Relaxed structures from a DFT study of these cases:
- an O vacancy with added H near the interface of amorphous Al2O3 on amorphous InGaZnO4
- an O vacancy near the interface of amorphous Al2O3 on amorphous InGaZnO4

They can include metastable forms and reference structures, such as a clean host or a free molecule. Learned potentials proposed many of the starting structures, and made any amorphous part.

A periodic cell (Al52Ga20HIn20O157Zn20, charge +1), relaxed in r2SCAN:
270
Lattice="11 0 0 0 11 0 0 0 25.6374" pbc="T T T"
O 7.597 9.491 0.243
Ga 8.296 3.743 0.332
O 0.292 9.927 0.253
In 2.584 3.955 0.508
Zn 6.936 0.256 0.671
Zn 3.566 0.546 0.686
O 5.723 7.189 0.657
Ga 5.709 5.307 1.092
O 8.988 5.317 1.098
In 3.595 7.519 1.08
O 1.407 7.725 1.132
In 9.431 9.096 1.085
O 5.886 3.231 1.189
In 10.965 6.147 1.173
O 3.854 5.393 1.327
O 3.104 2.209 1.643
O 9.07 2.651 1.635
O 3.376 9.806 1.584
Zn 10.974 2.889 1.654
O 0.42 0.972 1.768
Zn 1.499 9.651 1.84
O 0.936 4.457 2.193
O 5.845 0.288 2.342
O 9.674 7.525 2.548
O 8.846 10.567 2.549
Ga 5.841 2.111 2.586
O 6.418 5.555 2.885
Zn 8.471 5.786 2.957
Ga 10.418 0.302 3.147
O 4.344 7.705 3.094
Ga 2.881 2.018 3.438
Zn 8.882 2.841 3.548
O 0.451 9.716 3.506
In 4.348 9.884 3.463
O 1.103 6.709 3.702
O 7.177 2.067 3.867
O 4.63 2.68 3.898
Zn 5.022 4.688 3.994
Ga 1.367 4.861 3.969
Ga 10.784 7.967 3.969
O 2.967 0.347 4.139
In 7.459 10.918 4.214
O 9.342 4.535 4.278
Zn 2.915 7.127 4.275
In 6.071 7.327 4.315
O 1.686 2.989 4.399
O 6.089 9.393 4.464
O 10.129 1.45 4.556
O 3.234 5.19 4.566
O 7.956 6.904 5.045
Zn 1.67 10.176 5.01
O 3.028 8.83 5.151
Ga 5.739 2.389 5.511
O 6.172 4.206 5.579
O 8.814 10.094 5.621
Zn 0.114 2.924 5.667
O 10.711 8.11 5.77
O 0.845 4.871 5.872
O 6.633 0.89 6.006
In 8.268 4.987 5.979
O 5.101 6.798 6.152
In 2.8 4.017 6.338
O 4.127 2.283 6.573
In 8.72 8.234 6.637
In 9.832 0.509 6.704
Zn 0.305 6.494 6.708
O 0.932 10.736 6.727
In 3.93 8.268 6.957
Zn 2.729 0.882 7.099
O 9.729 2.608 7.083
O 1.511 2.546 7.23
Zn 5.64 5.347 7.396
O 9.437 6.259 7.387
O 4.206 10.353 7.374
O 1.808 7.604 7.575
In 6.401 10.815 7.735
O 7.437 4.43 7.841
O 7.012 8.79 7.797
Ga 0.846 9.207 7.8
O 3.952 4.48 8.042
O 8.438 0.394 8.349
O 10.122 8.954 8.421
In 8.072 2.549 8.533
Ga 4.367 2.669 8.509
O 6.041 1.86 8.632
In 0.271 3.022 8.825
Zn 8.6 5.49 9.025
O 3.296 1.13 9.126
O 4.175 8.263 9.123
O 10.933 1.027 9.341
O 5.856 6.063 9.312
O 1.939 9.68 9.317
Ga 3.867 10.177 9.254
Zn 2.23 7.562 9.552
In 6.298 8.103 9.621
O 9.507 3.816 9.681
Zn 1.588 0.445 10.022
Ga 9.902 7.952 9.967
O 5.646 10.37 9.951
O 0.381 6.921 10.23
O 8.269 7.066 10.166
O 4.507 3.353 10.346
O 1.678 3.751 10.275
Ga 4.594 5.217 10.307
In 9.366 0.169 10.351
Zn 6.012 1.375 10.556
O 7.938 1.685 10.631
O 3.034 6.286 10.819
O 9.703 9.325 11.234
Ga 2.973 2.795 11.275
In 0.996 5.364 11.44
O 2.114 1.23 11.661
In 9.069 2.976 11.778
O 3.429 9.304 11.813
Zn 7.357 6.345 11.883
Ga 4.193 7.492 11.914
O 5.947 8.322 11.942
O 5.233 5.824 12.034
O 5.114 1.197 12.208
Zn 5.151 10.28 12.228
O 10.116 1.009 12.392
O 10.689 4.035 12.37
O 7.864 4.609 12.355
O 3.503 3.409 12.946
Ga 0.87 1.181 12.986
Ga 9.807 8.814 13.008
O 8.303 7.665 13.219
O 0.615 8.184 13.216
Ga 2.298 9.175 13.267
Zn 3.871 5.224 13.432
Ga 5.031 2.417 13.541
O 3.317 7.28 13.522
O 1.233 5.47 13.611
O 8.111 2.395 13.778
Ga 6.698 8.389 13.784
H 5.909 3.692 13.886
O 1.419 10.704 13.925
Al 7.87 4.123 14.033
O 6.258 10.151 13.971
Al 0.134 4.124 14.108
O 0.878 2.514 14.214
Al 0.856 6.943 14.482
O 9.525 9.887 14.476
In 9.258 0.986 14.722
O 9.488 4.439 14.872
O 7.271 5.493 15.015
O 3.101 9.246 15.027
O 5.146 1.525 15.249
O 5.722 7.612 15.241
O 10.302 7.153 15.293
O 4.097 5.682 15.363
Al 3.665 7.549 15.363
Al 6.096 0.006 15.516
Al 8.812 6.236 15.725
Al 1.915 10.4 15.677
O 3.02 3.398 15.838
O 1.993 6.827 15.779
Al 5.758 5.756 15.933
Al 9.87 8.834 15.888
Al 1.333 2.522 16.014
O 0.679 4.293 16.012
O 7.736 0.357 16.126
Al 2.423 5.063 16.108
O 8.277 8.049 16.231
O 2.137 0.996 16.284
O 10.43 1.98 16.262
O 0.425 9.594 16.365
Al 4.527 2.756 16.453
Al 9.752 3.625 16.684
O 5.55 9.779 16.707
O 5.694 4.088 16.754
Al 6.621 8.241 16.888
O 8.04 2.849 17.176
O 8.876 5.199 17.198
O 3.943 7.694 17.274
O 6.536 6.403 17.437
Al 7.239 4.365 17.619
O 2.706 10.15 17.625
Al 7.872 1.174 17.709
Al 4.218 9.348 17.801
O 4.237 1.898 17.931
O 2.499 5.227 17.869
O 1.468 2.594 18.038
Al 2.566 1.045 18.14
Al 0.935 9.567 18.099
Al 2.731 6.903 18.34
O 10.268 3.518 18.484
O 6.474 0.574 18.62
O 1.358 7.943 18.576
O 10.193 9.101 18.643
O 9.321 0.829 18.684
Al 10.868 1.826 18.738
Al 1.139 4.326 18.67
O 6.83 8.574 18.653
O 0.865 0.223 18.82
O 0.079 5.749 18.883
Al 7.201 6.837 19.14
Al 9.417 5.062 19.25
O 7.465 4.721 19.337
Al 10.673 7.442 19.316
O 8.923 6.84 19.404
Al 5.09 1.517 19.478
O 4.566 9.354 19.587
Al 9.47 10.342 19.664
Al 6.391 10 19.771
O 3.285 0.876 19.894
O 3.464 6.753 19.945
O 5.956 6.411 20.336
O 1.876 4.256 20.355
O 0.449 1.936 20.474
O 5.966 2.808 20.452
O 7.983 10.262 20.518
Al 1.001 0.207 20.729
Al 4.851 7.777 20.734
Al 6.157 4.638 20.785
O 2.059 9.744 20.837
O 5.542 0.357 20.86
O 9.789 4.692 20.963
O 0.113 7.465 21.032
Al 3.755 10.458 20.951
Al 2.96 5.49 21.066
O 10.441 10.426 21.091
O 6.223 8.795 21.409
Al 1.316 3.013 21.508
O 4.386 4.588 21.632
Al 6.593 1.666 21.818
Al 0.071 5.78 21.848
Al 1.665 8.178 21.787
O 3.639 8.281 22.002
Al 7.595 9.636 22.128
O 1.851 6.297 22.175
O 8.263 2.349 22.251
O 7.189 4.871 22.3
Al 8.864 4.202 22.404
O 1.028 0.483 22.535
O 2.714 2.47 22.509
O 0.472 4 22.665
O 3.874 10.937 22.763
Al 4.158 3.395 22.928
Al 10.614 10.265 22.878
O 6.973 0.112 22.996
O 9.063 9.092 22.982
O 5.62 2.417 23.13
O 9.79 5.946 23.108
Al 2.489 0.87 23.322
O 0.771 8.877 23.281
O 5.032 6.447 23.59
Al 4.159 7.92 23.635
Al 6.587 5.771 23.717
Al 5.351 10.836 23.75
Al 9.288 7.479 23.77
Al 8.718 1.737 23.873
O 10.013 0.544 24.188
O 9.32 3.547 24.207
O 7.589 7.177 24.198
O 5.383 9.129 24.251
Al 0.102 3.948 24.354
O 4.073 3.493 24.697
O 2.841 8.061 24.764
O 2.158 0.553 24.981
Al 5.727 2.662 25.026
Al 1.055 8.408 25.019
O 6.701 4.612 25.099
O 5.204 0.825 25.229
O 7.514 1.956 25.181
O 1.008 5.159 25.231
O 10.275 7.681 25.239
Al 6.581 8.235 25.215
O 0.579 2.586 25.366
Al 0.453 0.755 25.525

A periodic cell (Al52Ga20HIn20O157Zn20, charge +2, net moment 1 μB), relaxed in r2SCAN:
270
Lattice="11 0 0 0 11 0 0 0 25.6374" pbc="T T T"
O 7.576 9.486 0.224
O 0.277 9.918 0.242
Ga 8.296 3.756 0.312
In 2.579 3.95 0.496
O 5.686 7.189 0.63
Zn 6.955 0.257 0.699
Zn 3.551 0.538 0.674
In 9.411 9.094 1.05
Ga 5.693 5.308 1.065
O 8.963 5.337 1.083
In 3.573 7.518 1.085
O 1.393 7.722 1.139
O 5.863 3.24 1.172
In 10.946 6.147 1.161
O 3.84 5.386 1.333
O 3.097 2.2 1.649
O 9.084 2.671 1.612
Zn 10.988 2.903 1.641
O 3.325 9.831 1.619
O 0.408 0.976 1.744
Zn 1.449 9.644 1.849
O 0.924 4.487 2.184
O 5.812 0.293 2.367
O 9.631 7.553 2.535
O 8.768 10.616 2.458
Ga 5.763 2.128 2.564
O 6.386 5.585 2.856
Zn 8.433 5.83 2.929
Ga 10.343 0.322 3.073
O 4.279 7.722 3.101
Ga 2.829 2.031 3.442
Zn 8.822 2.902 3.499
O 0.373 9.746 3.503
In 4.24 9.905 3.512
O 1.023 6.734 3.737
O 7.126 2.115 3.826
O 4.577 2.708 3.891
Zn 4.962 4.719 3.936
Ga 1.325 4.894 3.973
Ga 10.704 8 3.98
In 7.342 10.937 4.12
O 2.891 0.393 4.234
O 9.337 4.571 4.255
Zn 2.843 7.149 4.271
In 6.006 7.349 4.292
O 1.628 3.032 4.358
O 10.08 1.482 4.481
O 5.982 9.421 4.515
O 3.193 5.221 4.571
O 7.907 6.937 4.984
O 2.918 8.854 5.15
Zn 1.549 10.203 5.052
Ga 5.744 2.46 5.475
O 6.153 4.281 5.513
O 8.72 10.069 5.474
Zn 0.106 2.958 5.618
O 10.633 8.16 5.788
O 0.838 4.911 5.924
In 8.234 5.033 5.931
O 6.654 0.962 5.982
O 5.07 6.865 6.159
In 2.798 4.063 6.364
In 9.72 0.553 6.456
O 4.172 2.359 6.581
In 8.622 8.254 6.569
Zn 0.262 6.551 6.717
O 0.766 10.762 6.753
In 3.856 8.318 6.936
Zn 2.779 0.942 7.017
O 9.742 2.62 7.036
O 1.512 2.502 7.131
O 4.151 10.425 7.313
Zn 5.622 5.405 7.37
O 9.363 6.344 7.369
O 1.711 7.696 7.638
In 6.336 10.859 7.674
O 7.404 4.458 7.778
O 7.041 8.865 7.834
Ga 0.783 9.304 7.907
O 3.982 4.528 8.047
O 8.429 0.458 8.181
In 8.062 2.588 8.47
Ga 4.384 2.727 8.539
O 6.061 1.903 8.668
In 0.256 3.074 8.694
O 10.111 9.114 8.715
Zn 8.489 5.586 8.989
O 3.278 1.207 9.1
O 4.161 8.352 9.054
Ga 3.835 10.264 9.212
O 5.95 6.112 9.314
O 1.925 9.825 9.349
O 9.455 3.883 9.551
Zn 2.267 7.586 9.573
In 6.277 8.167 9.646
O 10.822 1.328 9.849
O 5.636 10.42 9.874
O 1.646 3.932 9.98
In 9.307 10.927 10.013
Zn 1.571 0.578 10.063
Ga 9.993 7.944 10.201
O 8.331 7.091 10.251
O 4.498 3.397 10.397
Ga 4.718 5.248 10.353
O 0.507 6.971 10.427
Zn 6.062 1.333 10.561
O 8.03 1.548 10.689
O 3.244 6.391 10.766
Ga 2.806 3.005 11.153
O 9.749 9.405 11.387
In 9.441 2.885 11.457
In 1.181 5.349 11.596
O 2.15 1.382 11.696
Zn 7.537 6.26 11.931
Ga 4.232 7.508 11.948
O 5.917 8.403 11.929
O 3.388 9.3 11.857
O 5.474 5.794 12.088
O 5.162 1.206 12.233
O 0.112 3.581 12.286
O 8.289 4.519 12.326
Zn 5.029 10.302 12.318
O 2.768 4.212 12.537
O 10.007 1.151 12.918
Ga 0.903 1.259 13.027
H 7.463 2.085 12.96
Ga 9.802 8.914 13.177
O 8.321 7.704 13.253
Ga 2.256 9.103 13.307
Zn 4.139 5.106 13.431
O 0.56 8.23 13.441
O 3.333 7.214 13.503
O 0.49 5.59 13.641
Ga 5.244 2.313 13.66
Ga 6.704 8.415 13.746
O 7.217 2.512 13.799
O 1.502 10.735 13.9
Al 8.071 4.132 13.989
O 6.255 10.168 13.994
Al 0.183 3.922 14.081
O 1.077 2.436 14.381
Al 0.63 6.941 14.678
O 9.557 9.867 14.712
O 9.522 3.585 14.813
In 9.484 0.961 14.941
O 7.453 5.484 14.948
O 3.134 9.198 15.038
O 5.768 7.578 15.209
Al 3.669 7.49 15.318
O 5.197 1.476 15.354
O 4.174 5.646 15.35
Al 2 10.428 15.632
Al 6.158 10.973 15.561
O 2.01 6.733 15.711
O 10.227 7.185 15.695
Al 5.86 5.722 15.842
O 3.094 3.401 15.874
O 7.792 0.384 16.137
Al 1.47 2.482 16.127
O 0.686 4.234 16.055
Al 2.451 5.032 16.125
Al 8.613 6.488 16.074
Al 9.905 8.919 16.225
O 2.324 0.969 16.335
O 8.204 8.245 16.344
O 0.565 9.633 16.374
O 10.62 1.829 16.543
Al 4.585 2.744 16.495
Al 9.871 3.529 16.695
O 5.818 4.056 16.657
O 5.553 9.771 16.725
Al 6.543 8.254 16.899
O 8.937 5.074 17.105
O 8.129 2.747 17.243
O 6.734 6.379 17.301
O 3.998 7.646 17.277
Al 7.326 4.248 17.594
O 2.799 10.134 17.714
Al 7.887 1.101 17.773
O 2.545 5.203 17.88
Al 4.268 9.297 17.856
O 4.32 1.948 18.002
O 1.579 2.569 18.077
Al 1.075 9.564 18.083
Al 2.667 1.019 18.191
Al 2.784 6.867 18.365
O 10.188 9.058 18.436
O 10.335 3.483 18.508
O 6.484 0.487 18.641
Al 10.903 1.754 18.643
O 1.4 7.916 18.555
O 9.34 0.746 18.708
Al 1.185 4.281 18.686
O 6.739 8.48 18.677
O 0.906 0.183 18.819
O 0.126 5.711 18.858
Al 7.221 6.765 19.12
Al 9.472 5.014 19.228
Al 10.722 7.398 19.24
O 7.491 4.715 19.288
O 8.961 6.809 19.264
Al 5.138 1.475 19.526
O 4.582 9.311 19.642
Al 9.498 10.244 19.624
Al 6.397 9.934 19.813
O 3.358 0.839 19.923
O 3.485 6.721 19.975
O 5.97 6.357 20.313
O 0.459 1.898 20.438
O 1.883 4.234 20.374
O 6.025 2.778 20.462
O 8.022 10.125 20.495
Al 0.994 0.18 20.713
Al 6.166 4.598 20.793
Al 4.878 7.731 20.77
O 2.061 9.722 20.822
O 5.607 0.319 20.898
O 9.779 4.704 20.948
O 0.115 7.453 20.972
O 10.469 10.329 21.049
Al 3.76 10.398 20.983
Al 2.965 5.458 21.09
Al 1.294 2.976 21.497
O 6.242 8.74 21.451
O 4.396 4.544 21.632
Al 6.629 1.641 21.84
Al 0.068 5.776 21.826
Al 1.661 8.164 21.77
O 3.638 8.293 21.999
Al 7.612 9.602 22.143
O 1.84 6.29 22.167
O 8.286 2.337 22.26
O 7.2 4.853 22.294
Al 8.884 4.192 22.406
O 1.013 0.454 22.517
O 2.695 2.447 22.508
O 0.439 3.974 22.644
O 3.878 10.928 22.77
Al 4.152 3.349 22.923
Al 10.617 10.232 22.861
O 7.011 0.091 23.013
O 9.082 9.073 22.991
O 5.618 2.374 23.133
O 9.793 5.939 23.092
Al 2.475 0.843 23.31
O 0.774 8.849 23.268
O 5.033 6.457 23.531
Al 4.154 7.928 23.635
Al 6.58 5.767 23.697
Al 9.285 7.459 23.773
Al 5.366 10.843 23.754
Al 8.723 1.723 23.884
O 10.019 0.533 24.179
O 9.322 3.546 24.214
O 7.583 7.17 24.191
O 5.373 9.133 24.246
Al 0.107 3.941 24.343
O 4.069 3.479 24.687
O 2.838 8.055 24.769
O 2.148 0.53 24.968
Al 5.724 2.65 25.026
Al 1.052 8.399 25.014
O 6.689 4.613 25.082
O 5.208 0.815 25.247
O 7.513 1.956 25.186
O 1.006 5.159 25.216
O 10.275 7.666 25.233
Al 6.565 8.23 25.201
O 0.597 2.583 25.352
Al 0.446 0.749 25.507

A periodic cell (Al52Ga20HIn20O157Zn20, charge +2, net moment 1 μB), relaxed in r2SCAN:
270
Lattice="11 0 0 0 11 0 0 0 25.6374" pbc="T T T"
O 7.578 9.487 0.225
O 0.282 9.92 0.244
Ga 8.306 3.761 0.318
In 2.585 3.956 0.506
O 5.697 7.186 0.645
Zn 6.98 0.263 0.719
Zn 3.566 0.543 0.696
In 9.414 9.098 1.048
Ga 5.7 5.306 1.073
O 8.974 5.341 1.089
In 3.583 7.52 1.095
O 5.866 3.246 1.175
In 10.954 6.152 1.174
O 1.399 7.727 1.152
O 3.847 5.387 1.347
O 9.098 2.675 1.614
Zn 0.001 2.908 1.645
O 3.328 9.838 1.639
O 0.417 0.981 1.746
O 3.103 2.205 1.66
Zn 1.452 9.65 1.851
O 0.936 4.491 2.184
O 5.811 0.301 2.375
O 8.757 10.639 2.432
O 9.622 7.565 2.539
Ga 5.761 2.138 2.568
O 6.395 5.587 2.864
Zn 8.438 5.838 2.932
Ga 10.331 0.335 3.061
O 4.291 7.722 3.104
Ga 2.834 2.045 3.453
Zn 8.828 2.918 3.5
O 0.356 9.754 3.49
In 4.242 9.91 3.528
O 1.006 6.734 3.728
O 7.131 2.135 3.818
O 4.58 2.729 3.891
Zn 4.96 4.738 3.941
Ga 1.318 4.896 3.977
Ga 10.695 8.01 3.983
In 7.341 10.948 4.111
Zn 2.832 7.15 4.238
O 2.907 0.415 4.266
O 9.347 4.585 4.257
In 6.024 7.355 4.292
O 1.617 3.036 4.355
O 10.077 1.496 4.468
O 5.989 9.425 4.516
O 3.187 5.229 4.574
O 7.922 6.951 4.996
Zn 1.541 10.212 5.02
O 2.901 8.855 5.119
O 8.731 10.074 5.447
Ga 5.745 2.481 5.469
O 6.16 4.297 5.518
Zn 0.11 2.969 5.629
O 10.648 8.178 5.793
O 0.837 4.923 5.92
In 8.249 5.044 5.938
O 6.64 0.97 5.952
O 5.07 6.856 6.144
In 9.724 0.566 6.434
In 2.796 4.096 6.381
O 4.167 2.389 6.568
In 8.637 8.277 6.58
Zn 0.261 6.555 6.719
O 0.772 10.784 6.716
Zn 2.77 0.96 6.946
In 3.84 8.3 6.9
O 9.742 2.631 7.027
O 1.515 2.531 7.13
O 4.155 10.424 7.24
Zn 5.634 5.398 7.357
O 9.371 6.353 7.373
O 1.717 7.693 7.61
In 6.33 10.874 7.642
O 7.417 4.46 7.783
O 7.025 8.886 7.809
Ga 0.771 9.301 7.84
O 8.423 0.449 8.137
O 3.989 4.536 8.075
In 8.081 2.588 8.465
Ga 4.368 2.719 8.53
O 6.054 1.904 8.63
O 10.093 9.096 8.635
In 0.27 3.075 8.716
O 3.271 1.195 9.046
Zn 8.518 5.57 8.996
O 4.15 8.357 9.013
Ga 3.802 10.268 9.109
O 5.929 6.119 9.289
O 1.908 9.821 9.288
O 9.477 3.884 9.567
Zn 2.239 7.625 9.57
In 6.256 8.164 9.596
O 10.856 1.288 9.772
O 5.57 10.428 9.868
O 1.687 3.91 9.99
In 9.322 10.936 9.968
Zn 1.595 0.574 10.052
Ga 9.979 7.94 10.134
O 8.299 7.117 10.208
Ga 4.675 5.251 10.3
O 4.519 3.378 10.403
O 0.478 6.95 10.378
Zn 6.078 1.442 10.538
O 8.047 1.575 10.577
O 3.213 6.398 10.738
Ga 2.837 3.01 11.204
O 9.77 9.405 11.313
In 9.376 2.878 11.504
In 1.155 5.333 11.566
O 2.2 1.362 11.69
O 3.265 9.262 11.775
Zn 7.496 6.324 11.899
Ga 4.208 7.521 11.921
Zn 4.884 10.327 11.921
O 5.446 5.874 12.037
O 5.841 8.527 11.982
O 5.31 1.14 12.248
O 0.093 3.574 12.253
O 8.28 4.577 12.286
O 2.77 4.244 12.551
O 10.036 1.122 12.822
Ga 0.915 1.246 13.002
Ga 9.788 8.924 13.102
O 8.252 7.792 13.178
Ga 2.237 9.106 13.307
Zn 4.102 5.217 13.398
O 0.54 8.229 13.408
O 3.327 7.25 13.495
O 0.423 5.591 13.606
Ga 6.329 1.394 13.717
Ga 6.669 8.542 13.759
O 1.488 10.731 13.902
O 6.54 3.341 14.044
Al 8.033 4.331 13.964
Al 0.141 3.915 14.051
O 6.377 10.308 14.2
O 1.048 2.437 14.349
Al 0.613 6.937 14.64
O 9.533 9.885 14.622
O 9.439 3.599 14.756
In 9.38 0.984 14.854
H 6.325 3.357 15.004
O 7.515 5.681 14.967
O 3.088 9.189 15.056
O 5.752 7.649 15.23
O 4.197 5.662 15.323
Al 3.651 7.497 15.326
O 5.425 1.424 15.453
Al 1.967 10.43 15.642
O 1.997 6.699 15.665
O 10.229 7.236 15.67
O 3.096 3.387 15.838
Al 5.88 5.791 15.816
Al 6.249 10.914 15.875
O 0.657 4.223 16.015
Al 1.441 2.47 16.095
Al 2.444 5.01 16.096
Al 8.657 6.532 16.119
Al 9.866 8.979 16.127
O 7.929 0.24 16.336
O 2.33 0.975 16.323
Al 4.586 2.698 16.434
O 8.209 8.268 16.404
O 0.501 9.679 16.395
O 10.583 1.827 16.49
O 5.847 4.056 16.567
Al 9.852 3.513 16.672
O 5.521 9.702 16.867
Al 6.548 8.224 16.979
O 8.938 5.078 17.104
O 8.108 2.752 17.244
O 6.697 6.372 17.341
O 3.947 7.614 17.285
Al 7.316 4.27 17.588
O 2.756 10.13 17.712
Al 7.947 1.129 17.866
O 2.525 5.182 17.854
Al 4.185 9.245 17.909
O 4.32 1.959 17.98
O 1.565 2.566 18.064
Al 1.02 9.571 18.106
Al 2.661 1.022 18.182
Al 2.745 6.835 18.372
O 10.335 3.486 18.497
O 6.492 0.5 18.646
O 1.39 7.917 18.552
O 10.207 9.08 18.557
Al 10.921 1.77 18.686
Al 1.186 4.274 18.689
O 6.763 8.451 18.749
O 0.911 0.198 18.846
O 9.366 0.805 18.83
O 0.141 5.712 18.89
Al 9.485 5.006 19.235
Al 7.226 6.739 19.171
O 7.48 4.714 19.292
O 8.969 6.79 19.273
Al 10.72 7.408 19.271
Al 5.138 1.48 19.513
O 4.57 9.296 19.667
Al 9.502 10.267 19.691
Al 6.395 9.922 19.835
O 3.37 0.845 19.907
O 3.481 6.707 19.97
O 1.903 4.226 20.372
O 5.966 6.346 20.354
O 0.482 1.91 20.466
O 6.023 2.772 20.47
O 8.011 10.143 20.531
Al 0.997 0.187 20.746
Al 6.158 4.587 20.815
Al 4.872 7.724 20.788
O 2.07 9.734 20.849
O 5.597 0.316 20.897
O 9.781 4.692 20.958
O 0.116 7.455 21
Al 3.769 10.421 20.989
Al 2.968 5.457 21.099
O 10.47 10.353 21.108
Al 1.318 2.986 21.516
O 6.233 8.741 21.478
O 4.397 4.543 21.647
Al 0.07 5.773 21.839
Al 1.666 8.164 21.791
Al 6.625 1.632 21.85
O 3.629 8.26 22.018
O 1.841 6.281 22.176
Al 7.608 9.599 22.171
O 8.286 2.329 22.271
O 7.203 4.844 22.306
Al 8.884 4.183 22.414
O 2.711 2.446 22.525
O 1.024 0.463 22.552
O 0.456 3.984 22.654
O 3.886 10.925 22.782
Al 4.162 3.354 22.942
Al 10.624 10.238 22.901
O 7.001 0.089 23.028
O 9.082 9.074 23.017
O 5.626 2.38 23.144
O 9.793 5.934 23.102
Al 2.491 0.846 23.333
O 0.781 8.85 23.288
O 5.036 6.442 23.559
Al 6.59 5.763 23.708
Al 4.157 7.912 23.651
Al 9.291 7.455 23.785
Al 5.366 10.832 23.776
Al 8.729 1.726 23.897
O 10.022 0.536 24.203
O 9.332 3.543 24.219
O 7.587 7.168 24.2
O 5.371 9.123 24.261
Al 0.116 3.948 24.351
O 4.078 3.481 24.703
O 2.843 8.049 24.784
O 2.163 0.531 24.99
Al 5.733 2.646 25.035
Al 1.058 8.395 25.028
O 6.705 4.613 25.093
O 7.521 1.957 25.198
O 1.012 5.168 25.224
O 10.282 7.663 25.244
Al 6.57 8.226 25.211
O 5.216 0.815 25.26
O 0.613 2.589 25.355
Al 0.459 0.755 25.516
